Relaxed structures: amorphous La0.8Si0.2O1.37N0.15 on 4H-SiC

The learned potential PET-MAD made the insulator by melting and quenching. DFT then relaxed each cell, the stacks only partly.

A periodic stack with two interfaces, and hydrogen caps where the channel is cut (C120H24La28N6O59Si127), relaxed in r2SCAN:
364
Lattice="9.2284 5.328 0 -9.2284 5.328 0 0 0 45.9449" pbc="T T T"
Si -0.026 5.319 0.075
Si -1.563 8.001 0.13
Si 1.48 7.997 0.076
Si 4.613 7.986 0.364
C -0.065 1.78 0.563
C 1.503 4.413 0.614
C 4.569 4.449 0.61
C -4.594 4.451 0.624
C -1.565 4.456 0.608
C 7.663 4.455 0.606
C -6.188 7.073 0.562
C -3.116 7.132 0.643
C 3.04 7.101 0.594
C 6.137 7.075 0.625
C 1.537 9.764 0.619
C -0.022 7.097 0.709
Si -0.013 1.781 2.458
Si 3.062 1.768 2.469
Si -7.692 4.447 2.504
Si -4.606 4.449 2.543
Si -1.538 4.438 2.494
Si 1.533 4.423 2.498
Si 4.606 4.437 2.49
Si 7.681 4.447 2.5
Si -3.083 7.109 2.517
Si 3.069 7.098 2.547
Si 6.161 7.094 2.532
Si -0.006 7.103 2.559
C -1.538 0.888 3.142
C 1.538 0.888 3.142
C -6.152 3.552 3.142
C -3.076 3.552 3.142
C 0 3.552 3.142
C 3.076 3.552 3.142
C 6.152 3.552 3.142
C -4.614 6.216 3.142
C -1.538 6.216 3.142
C 1.538 6.216 3.142
C 4.614 6.216 3.142
C 0 8.88 3.142
Si -1.538 0.888 5.036
Si 1.538 0.888 5.036
Si -6.152 3.552 5.036
Si -3.076 3.552 5.036
Si 0 3.552 5.036
Si 3.076 3.552 5.036
Si 6.152 3.552 5.036
Si -4.614 6.216 5.036
Si -1.538 6.216 5.036
Si 1.538 6.216 5.036
Si 4.614 6.216 5.036
Si 0 8.88 5.036
C -3.076 1.776 5.666
C 0 1.776 5.666
C 3.076 1.776 5.666
C -7.69 4.44 5.666
C -4.614 4.44 5.666
C -1.538 4.44 5.666
C 1.538 4.44 5.666
C 4.614 4.44 5.666
C 7.69 4.44 5.666
C -3.076 7.104 5.666
C 0 7.104 5.666
C 3.076 7.104 5.666
Si -3.076 1.776 7.554
Si 0 1.776 7.554
Si 3.076 1.776 7.554
Si -7.69 4.44 7.554
Si -4.614 4.44 7.554
Si -1.538 4.44 7.554
Si 1.538 4.44 7.554
Si 4.614 4.44 7.554
Si 7.69 4.44 7.554
Si -3.076 7.104 7.554
Si 0 7.104 7.554
Si 3.076 7.104 7.554
C 0 0 8.178
C -4.614 2.664 8.178
C -1.538 2.664 8.178
C 1.538 2.664 8.178
C 4.614 2.664 8.178
C -6.152 5.328 8.178
C -3.076 5.328 8.178
C 0 5.328 8.178
C 3.076 5.328 8.178
C 6.152 5.328 8.178
C -1.538 7.992 8.178
C 1.538 7.992 8.178
Si 0 0 10.071
Si -4.614 2.664 10.071
Si -1.538 2.664 10.071
Si 1.538 2.664 10.071
Si 4.614 2.664 10.071
Si -6.152 5.328 10.071
Si -3.076 5.328 10.071
Si 0 5.328 10.071
Si 3.076 5.328 10.071
Si 6.152 5.328 10.071
Si -1.538 7.992 10.071
Si 1.538 7.992 10.071
C -3.076 1.776 10.702
C 0 1.776 10.702
C 3.076 1.776 10.702
C -7.69 4.44 10.702
C -4.614 4.44 10.702
C -1.538 4.44 10.702
C 1.538 4.44 10.702
C 4.614 4.44 10.702
C 7.69 4.44 10.702
C -3.076 7.104 10.702
C 0 7.104 10.702
C 3.076 7.104 10.702
H -3.076 1.776 11.772
H 0 1.776 11.772
H 3.076 1.776 11.772
H -7.69 4.44 11.772
H -4.614 4.44 11.772
H -1.538 4.44 11.772
H 1.538 4.44 11.772
H 4.614 4.44 11.772
H 7.69 4.44 11.772
H -3.076 7.104 11.772
H 0 7.104 11.772
H 3.076 7.104 11.772
H -3.076 1.776 15.632
H 0 1.776 15.632
H 3.076 1.776 15.632
H -7.69 4.44 15.632
H -4.614 4.44 15.632
H -1.538 4.44 15.632
H 1.538 4.44 15.632
H 4.614 4.44 15.632
H 7.69 4.44 15.632
H -3.076 7.104 15.632
H 0 7.104 15.632
H 3.076 7.104 15.632
C -3.076 1.776 16.702
C 0 1.776 16.702
C 3.076 1.776 16.702
C -7.69 4.44 16.702
C -4.614 4.44 16.702
C -1.538 4.44 16.702
C 1.538 4.44 16.702
C 4.614 4.44 16.702
C 7.69 4.44 16.702
C -3.076 7.104 16.702
C 0 7.104 16.702
C 3.076 7.104 16.702
Si 0 0 17.333
Si -4.614 2.664 17.333
Si -1.538 2.664 17.333
Si 1.538 2.664 17.333
Si 4.614 2.664 17.333
Si -6.152 5.328 17.333
Si -3.076 5.328 17.333
Si 0 5.328 17.333
Si 3.076 5.328 17.333
Si 6.152 5.328 17.333
Si -1.538 7.992 17.333
Si 1.538 7.992 17.333
C 0 0 19.227
C -4.614 2.664 19.227
C -1.538 2.664 19.227
C 1.538 2.664 19.227
C 4.614 2.664 19.227
C -6.152 5.328 19.227
C -3.076 5.328 19.227
C 0 5.328 19.227
C 3.076 5.328 19.227
C 6.152 5.328 19.227
C -1.538 7.992 19.227
C 1.538 7.992 19.227
Si -3.076 1.776 19.85
Si 0 1.776 19.85
Si 3.076 1.776 19.85
Si -7.69 4.44 19.85
Si -4.614 4.44 19.85
Si -1.538 4.44 19.85
Si 1.538 4.44 19.85
Si 4.614 4.44 19.85
Si 7.69 4.44 19.85
Si -3.076 7.104 19.85
Si 0 7.104 19.85
Si 3.076 7.104 19.85
C -3.076 1.776 21.738
C 0 1.776 21.738
C 3.076 1.776 21.738
C -7.69 4.44 21.738
C -4.614 4.44 21.738
C -1.538 4.44 21.738
C 1.538 4.44 21.738
C 4.614 4.44 21.738
C 7.69 4.44 21.738
C -3.076 7.104 21.738
C 0 7.104 21.738
C 3.076 7.104 21.738
Si -1.538 0.888 22.369
Si 1.538 0.888 22.369
Si -6.152 3.552 22.369
Si -3.076 3.552 22.369
Si 0 3.552 22.369
Si 3.076 3.552 22.369
Si 6.152 3.552 22.369
Si -4.614 6.216 22.369
Si -1.538 6.216 22.369
Si 1.538 6.216 22.369
Si 4.614 6.216 22.369
Si 0 8.88 22.369
C -1.538 0.888 24.262
C 1.538 0.888 24.262
C -6.152 3.552 24.262
C -3.076 3.552 24.262
C 0 3.552 24.262
C 3.076 3.552 24.262
C 6.152 3.552 24.262
C -4.614 6.216 24.262
C -1.538 6.216 24.262
C 1.538 6.216 24.262
C 4.614 6.216 24.262
C 0 8.88 24.262
Si 4.598 4.437 24.838
Si -3.086 7.091 24.829
Si -1.531 9.77 24.799
Si -3.078 1.788 24.863
Si 0.022 1.782 24.933
Si -4.605 4.432 24.942
Si -1.522 4.43 24.912
Si 1.535 4.43 24.931
Si -7.67 4.454 24.947
Si 0.01 7.094 24.866
Si 3.073 7.113 24.928
Si -6.143 7.106 24.957
C 4.61 4.44 26.716
C -3.063 7.093 26.694
C -1.531 9.764 26.737
C -3.054 1.782 26.792
C 0.036 1.77 26.823
C -4.538 4.419 26.829
C -1.484 4.428 26.778
C 1.557 4.424 26.811
C -7.655 4.465 26.843
C 0.028 7.101 26.807
C 3.075 7.104 26.818
C -6.085 7.125 26.862
Si 6.13 5.328 26.988
Si -1.535 7.965 26.993
Si -9.212 5.332 27.448
Si -2.98 5.347 27.418
Si 3.081 5.313 27.437
Si -4.519 8.022 27.444
Si -1.491 2.667 27.451
Si 0.038 5.3 27.489
Si 1.56 8.027 27.48
Si 4.61 7.968 27.503
Si 1.593 2.653 27.552
Si -6.027 5.344 27.586
O 3.218 5.173 29.027
O 8.938 5.174 29.03
O -2.719 5.628 28.983
O -4.101 8.274 28.981
O -1.594 2.632 29.059
O 0.066 5.394 29.101
O 4.654 7.789 29.116
O 1.43 7.996 29.099
O 1.584 2.649 29.177
N -5.828 5.292 29.238
La -3.807 4.334 30.517
La -7.596 4.826 30.514
La 6.923 5.85 30.511
La -0.988 7.263 30.564
La 2.81 6.696 30.726
La 3.736 3.268 30.796
La -0.145 3.611 30.752
O 1.92 4.697 31.549
O 4.795 5.512 31.496
O -2.591 2.446 31.675
O -1.789 9.117 31.678
O -0.008 0.728 31.898
O -1.304 5.427 31.874
O 0.856 7.904 31.893
O -4.047 6.362 32.033
O -5.666 4.297 32.123
N 2.562 1.551 32.3
Si -5.415 5.811 32.783
Si 1.007 1.523 32.95
O 0.267 2.965 33.151
La 5.655 6.747 33.574
La -0.321 9.418 33.576
La 1.413 4.925 33.891
La -2.465 5.675 33.962
O 0.967 0.703 34.343
O 3.641 5.576 34.368
O -5.011 5.727 34.37
O -2.819 3.487 34.652
O 7.294 5.543 34.671
O -0.473 5.465 35.067
La -0.649 2.493 35.583
O 1.483 3.358 35.666
O 0.54 8.693 35.719
Si 3.865 5.597 35.989
O 5.137 6.623 36.193
La -6.392 6.901 36.176
O -2.121 7.677 36.234
La -4.215 3.681 36.6
O 4.364 4.182 36.624
O 2.557 6.137 36.753
La 6.742 4.756 36.892
O 0.317 0.479 36.972
O -6.586 4.461 37.027
Si 1.002 9.613 36.991
O -4.081 6.108 37.133
La 0.272 6.589 37.105
O -1.863 3.101 37.473
Si -2.799 7.017 37.549
O -1.748 6.104 38.436
N 0.44 8.847 38.428
N 2.573 1.998 38.571
O -3.184 8.21 38.61
O -4.339 3.78 38.931
La 2.895 4.322 38.883
O 7.244 5.629 39.112
O 1.383 6.067 39.266
La 0.678 0.86 39.437
La -4.946 6.062 39.5
La -2.015 3.673 39.585
O 4.555 5.882 39.61
La 2.875 7.932 39.598
La -1.118 8.426 40.071
Si 6.072 5.87 40.231
O -6.665 4.928 40.489
O -0.12 2.69 40.926
N -3.03 1.935 41.228
O 6.201 4.531 41.29
O -0.091 10.101 41.324
O 2.925 4.091 41.398
O -3.396 5.649 41.432
O 3.299 7.855 42.011
O -0.268 7.147 42.184
La 0.981 3.975 42.493
La 4.195 5.647 42.478
La 1.773 9.622 42.622
La -1.365 0.963 42.733
La -3.779 3.769 42.812
La -3.244 7.489 42.796
Si -0.09 7.087 43.753
N -1.957 2.82 44.117
O 1.386 2.621 44.231
O 6.063 5.337 44.239
O 4.555 2.753 44.296
O -5.967 4.998 44.272
O 2.857 5.357 44.293
O -3.117 5.574 44.291
O -0.044 5.558 44.342
O 0.097 10.524 44.292
O 1.242 7.848 44.358
O -1.397 7.867 44.402
Si 1.477 2.626 45.843
Si -1.624 2.71 45.764
Si 4.554 2.682 45.912
Si -6.142 5.286 45.862
Si 3.018 5.289 45.89
Si 6.099 5.308 45.861
Si 9.223 5.325 45.897
Si -3.063 5.385 45.901

A periodic stack with two interfaces, and hydrogen caps where the channel is cut (C120H24La28N6O59Si127), relaxed in r2SCAN:
364
Lattice="9.2284 5.328 0 -9.2284 5.328 0 0 0 46.1765" pbc="T T T"
Si -6.019 5.447 0.035
Si -0.003 5.366 0.043
Si 1.536 7.985 0.032
Si -1.511 8.047 0.078
Si 4.633 2.685 0.45
C -3.094 1.809 0.566
C 0.001 1.788 0.607
C -1.514 4.434 0.597
C -7.625 4.472 0.55
C -4.565 4.481 0.644
C 1.531 4.472 0.612
C 4.618 4.473 0.63
C 7.686 4.486 0.62
C -3.049 7.105 0.605
C 3.067 7.104 0.616
C 3.063 1.846 0.728
C 0.002 7.133 0.698
Si -3.073 1.785 2.466
Si -0.006 1.783 2.487
Si -7.673 4.441 2.482
Si -4.598 4.439 2.504
Si -1.536 4.427 2.482
Si 1.531 4.445 2.499
Si 4.613 4.456 2.549
Si 7.691 4.457 2.502
Si -3.064 7.091 2.546
Si 0.007 7.108 2.546
Si 3.07 7.103 2.499
Si 3.062 1.784 2.586
C -1.538 0.888 3.142
C 1.538 0.888 3.142
C -6.152 3.552 3.142
C -3.076 3.552 3.142
C 0 3.552 3.142
C 3.076 3.552 3.142
C 6.152 3.552 3.142
C -4.614 6.216 3.142
C -1.538 6.216 3.142
C 1.538 6.216 3.142
C 4.614 6.216 3.142
C 0 8.88 3.142
Si -1.538 0.888 5.036
Si 1.538 0.888 5.036
Si -6.152 3.552 5.036
Si -3.076 3.552 5.036
Si 0 3.552 5.036
Si 3.076 3.552 5.036
Si 6.152 3.552 5.036
Si -4.614 6.216 5.036
Si -1.538 6.216 5.036
Si 1.538 6.216 5.036
Si 4.614 6.216 5.036
Si 0 8.88 5.036
C -3.076 1.776 5.666
C 0 1.776 5.666
C 3.076 1.776 5.666
C -7.69 4.44 5.666
C -4.614 4.44 5.666
C -1.538 4.44 5.666
C 1.538 4.44 5.666
C 4.614 4.44 5.666
C 7.69 4.44 5.666
C -3.076 7.104 5.666
C 0 7.104 5.666
C 3.076 7.104 5.666
Si -3.076 1.776 7.554
Si 0 1.776 7.554
Si 3.076 1.776 7.554
Si -7.69 4.44 7.554
Si -4.614 4.44 7.554
Si -1.538 4.44 7.554
Si 1.538 4.44 7.554
Si 4.614 4.44 7.554
Si 7.69 4.44 7.554
Si -3.076 7.104 7.554
Si 0 7.104 7.554
Si 3.076 7.104 7.554
C 0 0 8.178
C -4.614 2.664 8.178
C -1.538 2.664 8.178
C 1.538 2.664 8.178
C 4.614 2.664 8.178
C -6.152 5.328 8.178
C -3.076 5.328 8.178
C 0 5.328 8.178
C 3.076 5.328 8.178
C 6.152 5.328 8.178
C -1.538 7.992 8.178
C 1.538 7.992 8.178
Si 0 0 10.071
Si -4.614 2.664 10.071
Si -1.538 2.664 10.071
Si 1.538 2.664 10.071
Si 4.614 2.664 10.071
Si -6.152 5.328 10.071
Si -3.076 5.328 10.071
Si 0 5.328 10.071
Si 3.076 5.328 10.071
Si 6.152 5.328 10.071
Si -1.538 7.992 10.071
Si 1.538 7.992 10.071
C -3.076 1.776 10.702
C 0 1.776 10.702
C 3.076 1.776 10.702
C -7.69 4.44 10.702
C -4.614 4.44 10.702
C -1.538 4.44 10.702
C 1.538 4.44 10.702
C 4.614 4.44 10.702
C 7.69 4.44 10.702
C -3.076 7.104 10.702
C 0 7.104 10.702
C 3.076 7.104 10.702
H -3.076 1.776 11.772
H 0 1.776 11.772
H 3.076 1.776 11.772
H -7.69 4.44 11.772
H -4.614 4.44 11.772
H -1.538 4.44 11.772
H 1.538 4.44 11.772
H 4.614 4.44 11.772
H 7.69 4.44 11.772
H -3.076 7.104 11.772
H 0 7.104 11.772
H 3.076 7.104 11.772
H -3.076 1.776 15.632
H 0 1.776 15.632
H 3.076 1.776 15.632
H -7.69 4.44 15.632
H -4.614 4.44 15.632
H -1.538 4.44 15.632
H 1.538 4.44 15.632
H 4.614 4.44 15.632
H 7.69 4.44 15.632
H -3.076 7.104 15.632
H 0 7.104 15.632
H 3.076 7.104 15.632
C -3.076 1.776 16.702
C 0 1.776 16.702
C 3.076 1.776 16.702
C -7.69 4.44 16.702
C -4.614 4.44 16.702
C -1.538 4.44 16.702
C 1.538 4.44 16.702
C 4.614 4.44 16.702
C 7.69 4.44 16.702
C -3.076 7.104 16.702
C 0 7.104 16.702
C 3.076 7.104 16.702
Si 0 0 17.333
Si -4.614 2.664 17.333
Si -1.538 2.664 17.333
Si 1.538 2.664 17.333
Si 4.614 2.664 17.333
Si -6.152 5.328 17.333
Si -3.076 5.328 17.333
Si 0 5.328 17.333
Si 3.076 5.328 17.333
Si 6.152 5.328 17.333
Si -1.538 7.992 17.333
Si 1.538 7.992 17.333
C 0 0 19.227
C -4.614 2.664 19.227
C -1.538 2.664 19.227
C 1.538 2.664 19.227
C 4.614 2.664 19.227
C -6.152 5.328 19.227
C -3.076 5.328 19.227
C 0 5.328 19.227
C 3.076 5.328 19.227
C 6.152 5.328 19.227
C -1.538 7.992 19.227
C 1.538 7.992 19.227
Si -3.076 1.776 19.85
Si 0 1.776 19.85
Si 3.076 1.776 19.85
Si -7.69 4.44 19.85
Si -4.614 4.44 19.85
Si -1.538 4.44 19.85
Si 1.538 4.44 19.85
Si 4.614 4.44 19.85
Si 7.69 4.44 19.85
Si -3.076 7.104 19.85
Si 0 7.104 19.85
Si 3.076 7.104 19.85
C -3.076 1.776 21.738
C 0 1.776 21.738
C 3.076 1.776 21.738
C -7.69 4.44 21.738
C -4.614 4.44 21.738
C -1.538 4.44 21.738
C 1.538 4.44 21.738
C 4.614 4.44 21.738
C 7.69 4.44 21.738
C -3.076 7.104 21.738
C 0 7.104 21.738
C 3.076 7.104 21.738
Si -1.538 0.888 22.369
Si 1.538 0.888 22.369
Si -6.152 3.552 22.369
Si -3.076 3.552 22.369
Si 0 3.552 22.369
Si 3.076 3.552 22.369
Si 6.152 3.552 22.369
Si -4.614 6.216 22.369
Si -1.538 6.216 22.369
Si 1.538 6.216 22.369
Si 4.614 6.216 22.369
Si 0 8.88 22.369
C -1.538 0.888 24.262
C 1.538 0.888 24.262
C -6.152 3.552 24.262
C -3.076 3.552 24.262
C 0 3.552 24.262
C 3.076 3.552 24.262
C 6.152 3.552 24.262
C -4.614 6.216 24.262
C -1.538 6.216 24.262
C 1.538 6.216 24.262
C 4.614 6.216 24.262
C 0 8.88 24.262
Si 0.004 1.784 24.829
Si 7.673 4.435 24.838
Si -4.614 4.44 24.908
Si -1.545 4.429 24.92
Si 1.544 4.444 24.927
Si 4.601 4.449 24.896
Si -6.152 7.101 24.88
Si -3.074 7.088 24.875
Si 0 7.087 24.916
Si 3.073 7.097 24.941
Si 6.139 7.094 24.905
Si 1.548 9.751 24.852
C 0.014 1.751 26.712
C -3.085 7.069 26.726
C -4.635 4.429 26.787
C -1.557 4.372 26.819
C 1.534 4.428 26.825
C 4.58 4.426 26.773
C 7.655 4.423 26.752
C -6.173 7.076 26.754
C -0.013 7.063 26.801
C 3.072 7.094 26.847
C 6.124 7.05 26.795
C 1.528 9.719 26.766
Si -0.014 10.62 26.952
Si -4.637 7.957 27.279
Si -1.548 2.552 27.393
Si 1.541 2.645 27.408
Si -6.178 5.308 27.404
Si -3.092 5.303 27.424
Si 6.098 5.287 27.426
Si -1.55 7.948 27.381
Si -4.608 2.668 27.47
Si -0.027 5.278 27.475
Si 3.061 5.327 27.534
Si 1.512 7.939 27.5
O -4.549 7.99 28.936
O -1.391 2.219 28.972
O 1.454 2.539 29.014
O -6.333 5.319 29.015
N -1.72 8.106 29.05
O -4.434 2.736 29.072
O 6.026 4.992 29.095
O -0.089 5.237 29.098
O -3.111 5.337 29.058
O 1.436 7.998 29.102
O 3.101 5.349 29.18
Si -3.178 8.714 29.591
La 0.455 0.618 30.309
La -1.716 3.847 30.496
La -4.832 5.896 30.587
La -0.196 7.293 30.647
La 2.028 3.945 30.819
La 4.239 7.027 30.987
O -3.447 8.251 31.097
O 2.34 1.431 31.426
O 0.34 9.404 31.585
O 0.047 5.029 31.74
O -0.684 2.06 31.75
O -3.863 3.986 31.787
O 5.572 5.994 32.629
N 3.177 3.906 32.939
O 2.958 7.583 32.893
O -1.271 7.366 33.039
La 6.033 3.671 33.257
La -1.916 1.73 33.748
La 2.188 1.865 33.672
La 0.706 8.801 33.764
La -0.623 5.327 33.924
La -4.752 3.749 34.192
O 7.839 4.868 34.364
La 3.349 5.726 34.405
O 0.192 2.802 34.491
N -6.686 4.966 34.555
O -2.464 4.122 34.769
O 0.918 6.681 34.982
O 5.106 3.844 35.443
O 5.203 6.96 35.608
Si 0.249 2.638 36.122
O 1.724 2.052 36.475
O -0.998 1.701 36.596
La 6.897 4.902 36.584
O -0.037 4.111 36.713
O 2.76 5.421 36.761
O -4.786 4.06 36.889
La -6.847 4.964 37.019
La 3.658 3.358 37.248
La -2.475 3.829 37.155
La 0.588 6.316 37.321
O -1.422 8.145 37.254
La 4.018 7.078 37.833
O 1.844 8.2 37.869
O 5.24 5.064 38.214
O -1.754 5.773 38.206
Si -2.181 7.329 38.48
O -3.833 7.451 38.471
O -3.304 2.726 39.226
O -6.748 5.42 39.296
O 2.755 3.553 39.5
O 1.928 6.082 39.786
N -1.618 8.02 39.933
La 5.239 3.943 40.237
La 0.979 8.475 40.294
La 1.129 1.661 40.494
Si 2.121 4.67 40.571
La -4.78 5.059 40.617
Si -2.834 2.244 40.712
O -1.263 2.165 41.07
O 5.774 6.109 41.142
O 0.855 4.004 41.312
O -2.736 5.988 41.443
Si -1.894 7.395 41.515
N -8.763 5.059 41.61
O 2.954 8.633 41.613
O 3.369 4.711 41.694
O -3.484 3.289 41.784
O -6.076 6.637 41.87
O -2.885 8.542 42.221
N -0.367 7.151 42.273
La -1.436 4.319 42.79
La 7.69 5.399 42.816
La 4.023 6.837 42.837
La -7.192 4.722 43.305
La 3.586 2.925 43.449
Si -0.119 7.166 43.902
O -1.493 2.602 44.432
O 3.153 5.241 44.509
O -2.845 5.31 44.471
O 5.999 5.321 44.483
O 1.306 7.851 44.511
O 0.037 10.612 44.543
O 1.658 2.699 44.553
O -4.926 2.884 44.569
O -0.017 5.628 44.557
O -1.335 7.993 44.628
O -5.763 5.89 44.672
Si -4.652 2.73 46.149
Si -1.531 2.657 46.052
Si -3.028 5.301 46.053
Si 3.059 5.339 46.118
Si 6.141 5.37 46.092
Si 0.018 0.027 46.156
Si 1.513 2.702 46.154
